Relaxed surfaces of MnRhTe4 (P2/m)

Miller indices refer to the conventional cell with roughly a = 5.5 Å, b = 4.0 Å, c = 6.7 Å, beta = 90.5°. A slab's termination, or an adsorbate's site, needn't be the most stable one. Unless it was free, the lattice is the bulk crystal's, which may come from another functional.

A (110) slab (4 Mn, 4 Rh and 16 Te atoms, net moment 16.5 μB), relaxed in r2SCAN:
24
Lattice="6.7714 0 0 -0.1286 6.8786 0 0 0 25.6637" pbc="T T F"
Te 5.754 1.876 7.06
Te 4.061 5.472 7.175
Rh 3.464 1.03 8.041
Mn 6.519 4.373 8.021
Te 0.963 0.131 8.373
Te 2.582 3.489 8.578
Te 4.248 0.996 10.491
Te 5.801 4.355 10.633
Mn 0.061 0.009 11.113
Rh 3.382 3.432 11.197
Te 0.994 2.442 11.915
Te 2.49 5.884 11.899
Te 5.649 6.851 13.749
Te 4.153 3.41 13.764
Rh 3.261 5.861 14.466
Mn 6.711 2.406 14.55
Te 0.841 4.938 15.031
Te 2.524 1.419 15.173
Te 4.061 5.805 17.086
Te 5.808 2.284 17.29
Rh 3.307 1.385 17.623
Mn 0.124 4.921 17.643
Te 2.582 3.822 18.489
Te 1.018 0.539 18.604

A (100) slab (4 Mn, 4 Rh and 16 Te atoms, net moment 15.2 μB), relaxed in r2SCAN:
24
Lattice="4.0756 0 0 0 13.5427 0 0 0 25.4224" pbc="T T F"
Te 2.038 1.217 8.105
Te 0 4.058 8.182
Te 0 10.851 8.512
Te 2.038 7.617 8.888
Mn 0 13.529 9.474
Rh 2.038 3.31 9.742
Rh 2.038 9.954 10.104
Te 2.038 5.689 10.937
Te 2.038 12.41 11.06
Te 0 2.298 11.186
Te 0 9.159 11.552
Mn 0 6.54 12.688
Mn 0 13.517 12.734
Te 0 10.897 13.87
Te 0 4.216 14.237
Te 2.038 7.647 14.362
Te 2.038 0.825 14.485
Rh 2.038 10.102 15.318
Rh 2.038 3.204 15.681
Mn 0 6.528 15.948
Te 2.038 12.44 16.534
Te 0 9.206 16.91
Te 0 2.457 17.24
Te 2.038 5.297 17.317

A (100) slab (6 Mn, 6 Rh and 24 Te atoms, net moment 22.6 μB), relaxed in r2SCAN:
36
Lattice="4.0756 0 0 0 13.5427 0 0 0 30.9635" pbc="T T F"
Te 2.038 1.249 8.106
Te 0 4.102 8.169
Te 0 10.777 8.535
Te 2.038 7.604 8.928
Mn 0 13.474 9.404
Rh 2.038 3.346 9.737
Rh 2.038 9.924 10.154
Te 2.038 5.692 10.979
Te 0 2.32 11.132
Te 2.038 12.388 11.071
Te 0 9.118 11.606
Mn 0 13.495 12.642
Mn 0 6.55 12.76
Te 0 4.055 13.946
Te 0 10.808 13.963
Te 2.038 0.838 14.231
Te 2.038 7.516 14.352
Rh 2.038 3.193 15.482
Rh 2.038 9.964 15.482
Te 2.038 12.412 16.611
Te 2.038 5.548 16.732
Te 0 2.33 17.017
Te 0 9.12 17.001
Mn 0 13.378 18.204
Mn 0 6.433 18.322
Te 0 10.81 19.358
Te 0 4.066 19.831
Te 2.038 7.54 19.893
Te 2.038 0.694 19.985
Rh 2.038 10.004 20.809
Rh 2.038 3.04 21.227
Mn 0 6.454 21.559
Te 2.038 12.324 22.036
Te 0 9.151 22.428
Te 0 2.283 22.795
Te 2.038 5.136 22.858

A (112) slab (5 Mn, 5 Rh and 20 Te atoms, net moment 19.5 μB), relaxed in r2SCAN with the first 11 atoms held:
30
Lattice="6.8798 0 0 -1.9244 9.3669 0 0 0 26.2569" pbc="T T F"
Rh 1.089 0.145 11.916
Mn 0.127 4.828 11.916
Te 3.591 8.407 11.864
Te 3.542 1.249 11.968
Te 0.175 2.358 13.103
Te 4.544 5.029 13.102
Te 1.177 6.138 14.237
Mn 4.592 2.559 14.289
Rh 3.63 7.242 14.289
Te -0.797 8.346 14.341
Te 2.129 2.759 15.475
Te 4.426 6.292 7.935
Te 4.536 0.263 8.367
Mn 4.965 8.539 9.209
Te 5.869 3.714 9.354
Te 1.106 1.546 9.504
Mn 2.466 7.135 9.519
Rh 3.612 2.415 9.709
Te 2.537 4.665 10.642
Te 0.028 7.338 10.628
Te 4.681 0.085 15.493
Te 5.596 3.984 16.541
Rh 1.204 4.981 16.568
Mn 2.243 0.264 16.784
Te 3.601 6.163 16.759
Te 6.612 0.306 17.844
Te 0.495 7.198 17.967
Rh 5.77 2.563 18.612
Te 3.304 1.748 18.962
Te 1.187 3.744 18.963

A (21-3) slab (7 Mn, 7 Rh and 28 Te atoms, net moment 27 μB), relaxed in r2SCAN with the first 15 atoms held:
42
Lattice="9.7429 0 0 0.1672 9.8558 0 0 0 24.9806" pbc="T T F"
Te 7.65 9.249 10.862
Te 2.799 4.132 11.148
Te 5.559 2.721 11.155
Te 0.875 7.46 11.44
Rh 0.076 0.17 11.948
Mn 4.947 0.17 11.948
Te 9.187 2.735 12.455
Te 7.264 6.063 12.747
Te 4.504 7.474 12.741
Te 2.412 0.946 13.033
Rh 1.781 3.512 13.54
Mn 6.652 3.512 13.54
Te 1.149 6.077 14.047
Te 6.041 0.96 14.333
Te 8.968 9.405 14.34
Te 7.44 2.036 6.588
Te 4.336 2.474 7.536
Te 2.403 5.72 7.943
Te 7.837 8.104 7.878
Rh 5.861 0.364 7.958
Mn 8.22 0.767 8.741
Rh 6.531 3.145 8.84
Mn 1.865 3.237 8.789
Te 5.971 5.746 9.073
Te 1.04 0.722 9.422
Te 4.231 9.155 9.511
Te 8.872 4.113 9.766
Mn 3.484 6.608 10.248
Rh 8.138 6.668 10.355
Te 4.068 4.288 14.699
Rh 3.45 6.894 15.072
Mn 8.301 6.835 15.273
Te 2.841 9.403 15.73
Te 7.803 4.128 15.947
Te 0.849 3.071 16.085
Te 5.754 7.651 16.405
Rh 5.021 0.399 16.527
Mn 9.679 0.423 16.708
Te 3.954 2.762 17.089
Te 2.548 6.895 17.569
Te 7.263 1.148 17.732
Te 9.582 7.681 17.654

A (112) slab (5 Mn, 5 Rh and 20 Te atoms, net moment 21.2 μB), relaxed in r2SCAN:
30
Lattice="6.8798 0 0 -1.9244 9.3669 0 0 0 26.2058" pbc="T T F"
Te 4.624 7.039 7.204
Te 1.394 8.065 8.325
Te 1.333 0.759 8.498
Mn 4.58 4.785 8.578
Rh 3.827 9.122 8.605
Te 4.833 2.151 9.295
Te 1.973 4.74 9.306
Mn 2.39 2.335 10.58
Te -0.987 5.885 10.746
Rh 1.463 6.947 10.798
Te 3.88 7.994 10.859
Te -0.068 2.458 11.895
Te 0.654 9.208 11.948
Te 3.446 3.617 13.01
Mn 0 0 13.103
Rh -0.962 4.683 13.103
Te 1.51 5.75 13.196
Te 4.302 0.158 14.258
Te 5.024 6.909 14.31
Te 1.075 1.373 15.347
Rh 3.492 2.42 15.408
Te 5.943 3.482 15.46
Mn 2.565 7.032 15.626
Te 2.982 4.627 16.9
Te 0.122 7.216 16.911
Rh 1.129 0.244 17.601
Mn 0.375 4.582 17.628
Te 3.622 8.607 17.708
Te 3.561 1.302 17.88
Te 0.331 2.328 19.002

A (213) slab (7 Mn, 7 Rh and 28 Te atoms, net moment 28.3 μB), relaxed in r2SCAN with the first 15 atoms held:
42
Lattice="9.5625 0 0 -0.3526 9.8509 0 0 0 25.124" pbc="T T F"
Te 8.491 0.695 10.52
Te 5.578 9.076 10.778
Te 0.692 3.953 10.881
Mn 1.385 6.541 11.46
Rh 6.166 6.541 11.46
Te 2.077 9.128 12.04
Te 6.754 4.005 12.143
Te 4.193 2.535 12.401
Te 8.518 7.263 12.504
Mn 0 0 13.084
Rh 4.781 0 13.084
Te 0.692 2.588 13.664
Te 5.017 7.316 13.766
Te 2.456 5.846 14.025
Te 7.133 0.722 14.127
Te 2.107 3.15 7.232
Te 6.987 8.809 7.371
Te 9.044 2.291 7.557
Te 3.71 7.154 7.769
Mn 4.631 9.68 8.311
Rh 9.207 9.68 8.442
Te 5.615 2.502 8.567
Te 0.292 7.105 8.866
Te 7.323 5.768 9.152
Te 2.419 0.544 9.304
Mn 3.186 3.191 9.74
Rh 7.91 3.189 9.886
Te 3.867 5.908 10.27
Rh 3.028 3.363 14.664
Mn 7.883 3.199 15.113
Te 3.527 0.854 15.419
Te 8.546 5.832 15.428
Te 0.803 8.999 15.581
Te 5.368 3.93 15.984
Mn 5.251 9.188 15.979
Rh 8.733 0.584 16.13
Rh 1.432 6.544 16.22
Mn 6.111 6.474 16.402
Te 1.983 4.082 17.053
Te 3.72 7.362 17.382
Te 9.103 2.715 17.537
Te 7.149 8.709 17.689

A (001) slab (2 Mn, 2 Rh and 8 Te atoms, net moment 7.3 μB), relaxed in r2SCAN with the first 6 atoms held:
12
Lattice="4.0756 0 0 0 5.5427 0 0 0 26.2929" pbc="T T F"
Te 2.038 1.558 10.424
Mn 0 0 11.389
Te 2.038 3.984 12.353
Te 0 1.304 13.94
Rh 2.038 2.85 14.773
Te 0 4.396 15.607
Te 0 1.288 7.125
Rh 2.038 2.649 8.123
Te 0 4.268 8.678
Te 2.038 1.819 17.274
Mn 0 0.156 18.033
Te 2.038 4.49 19.259

A (101) slab (3 Mn, 3 Rh and 12 Te atoms, net moment 10.9 μB), relaxed in r2SCAN:
18
Lattice="4.0756 0 0 0 8.6505 0 0 0 26.4734" pbc="T T F"
Te 0 0.777 7.272
Te 2.038 3.525 8.067
Rh 2.038 1.002 9.004
Mn 0 5.152 8.958
Te 2.038 6.951 9.224
Te 0 1.23 10.67
Te 0 3.976 11.536
Te 2.038 6.924 12.511
Mn 0 0 13.237
Rh 2.038 4.325 13.237
Te 2.038 1.726 13.962
Te 0 4.675 14.937
Te 0 7.42 15.803
Te 2.038 1.699 17.25
Mn 0 3.498 17.515
Rh 2.038 7.649 17.47
Te 2.038 5.126 18.406
Te 0 7.873 19.201

A (10-1) slab (3 Mn, 3 Rh and 12 Te atoms, net moment 11.3 μB), relaxed in r2SCAN:
18
Lattice="4.0756 0 0 0 8.8495 0 0 0 26.4468" pbc="T T F"
Te 2.038 5.328 7.243
Te 0 2.276 8.353
Mn 0 5.068 8.927
Rh 2.038 0.855 9.259
Te 0 8.027 9.628
Te 2.038 5.007 10.782
Te 2.038 2.057 11.468
Te 0 7.759 12.557
Mn 0 1.71 13.223
Rh 2.038 6.134 13.223
Te 0 4.51 13.89
Te 2.038 1.362 14.979
Te 2.038 7.261 15.665
Te 0 4.242 16.818
Rh 2.038 2.564 17.188
Mn 0 7.201 17.52
Te 0 1.144 18.094
Te 2.038 6.941 19.204

A (11-2) slab (5 Mn, 5 Rh and 20 Te atoms, net moment 20.2 μB), relaxed in r2SCAN:
30
Lattice="6.8798 0 0 2.1776 9.4965 0 0 0 26.1797" pbc="T T F"
Te 4.793 4.766 7.32
Te 2.13 3.411 8.021
Te 7.003 1.127 8.506
Mn 4.562 2.308 8.592
Rh 5.262 6.861 8.742
Te 2.789 7.11 9.335
Te 5.517 9.329 9.573
Mn 2.089 4.638 10.583
Te 6.435 5.718 10.656
Rh 3.079 9.341 10.777
Te 4.535 3.47 11.027
Te 7.501 9.292 11.777
Te 1.04 2.248 11.985
Te 3.96 8.042 12.935
Rh 5.428 2.16 13.09
Mn 6.516 6.908 13.09
Te 2.193 5.775 13.244
Te 2.935 2.072 14.194
Te 5.532 4.525 14.403
Te 6.32 0.85 15.153
Rh 3.074 4.475 15.403
Te 6.598 8.099 15.523
Mn 4.063 9.179 15.597
Te 7.515 4.487 16.607
Te 3.364 6.707 16.845
Rh 7.771 6.956 17.438
Mn 6.293 2.012 17.588
Te 3.853 3.193 17.674
Te 1.845 0.91 18.158
Te 8.239 9.05 18.86

A (114) slab (7 Mn, 7 Rh and 28 Te atoms, net moment 26.9 μB), relaxed in r2SCAN:
42
Lattice="6.8798 0 0 2.9045 14.6933 0 0 0 24.2281" pbc="T T F"
Te 3.41 0.255 7.315
Te 7.189 11.461 7.277
Te 7.054 6.299 7.63
Te 1.302 2.155 7.929
Mn 6.899 8.925 7.923
Rh 5.715 1.279 7.976
Te 4.295 8.657 8.522
Te 3.91 12.045 8.667
Mn 4.877 6.066 9.15
Te 4.822 3.307 9.253
Rh 6.316 13.07 9.261
Te 8.817 14.009 9.535
Te 2.311 5.73 10.1
Te 8.235 9.293 10.308
Mn 2.365 2.978 10.412
Rh 3.825 10.263 10.653
Te 2.588 0.186 10.987
Te 6.274 11.225 11.138
Te 6.783 2.744 11.676
Te 5.878 6.367 11.718
Mn 0 0 12.114
Rh 1.452 7.347 12.114
Te 3.907 8.326 12.511
Te 3.001 11.949 12.552
Te 3.511 3.469 13.091
Te 7.197 14.508 13.241
Rh 5.96 4.43 13.575
Mn 7.419 11.715 13.816
Te 1.55 5.401 13.92
Te 7.474 8.963 14.128
Te 0.967 0.684 14.693
Rh 3.468 1.623 14.967
Te 4.962 11.386 14.975
Mn 4.907 8.627 15.078
Te 5.874 2.648 15.561
Te 5.489 6.036 15.706
Mn 2.886 5.768 16.305
Te 8.482 12.538 16.299
Rh 4.069 13.415 16.252
Te 2.73 8.394 16.598
Te 6.375 14.439 16.913
Te 2.596 3.232 16.951

A (21-3) slab (7 Mn, 7 Rh and 28 Te atoms, net moment 29.2 μB), relaxed in r2SCAN:
42
Lattice="9.7429 0 0 0.1672 9.8558 0 0 0 26.0659" pbc="T T F"
Te 4.24 3.357 7.15
Te 2.513 5.566 7.218
Mn 1.737 3.259 8.496
Rh 6.348 3.716 8.555
Te 6.144 6.267 8.607
Te 3.899 9.387 8.884
Te 1.115 0.583 8.95
Te 8.818 4.179 9.323
Mn 3.497 6.722 9.655
Rh 8.223 6.674 10.118
Te 7.723 9.267 10.15
Te 5.483 2.75 10.72
Te 2.904 4.156 10.765
Te 0.861 7.425 10.944
Mn 5.013 0.075 11.285
Rh 0.121 0.155 11.428
Te 9.22 2.731 11.84
Te 4.505 7.447 12.269
Te 7.145 6.14 12.37
Te 2.433 0.918 12.535
Rh 1.781 3.512 13.033
Mn 6.652 3.512 13.033
Te 1.129 6.105 13.53
Te 6.16 0.883 13.696
Te 8.967 9.432 13.797
Te 4.085 4.292 14.226
Rh 3.441 6.868 14.638
Mn 8.291 6.948 14.781
Te 2.868 9.454 15.122
Te 0.658 2.867 15.301
Te 7.822 4.273 15.346
Rh 5.082 0.349 15.948
Te 5.749 7.612 15.916
Mn 0.064 0.302 16.41
Te 4.487 2.844 16.743
Te 2.447 6.441 17.116
Te 9.573 7.492 17.182
Te 7.161 0.756 17.459
Rh 6.957 3.307 17.511
Mn 1.824 3.765 17.57
Te 1.049 1.457 18.848
Te 9.065 3.666 18.916
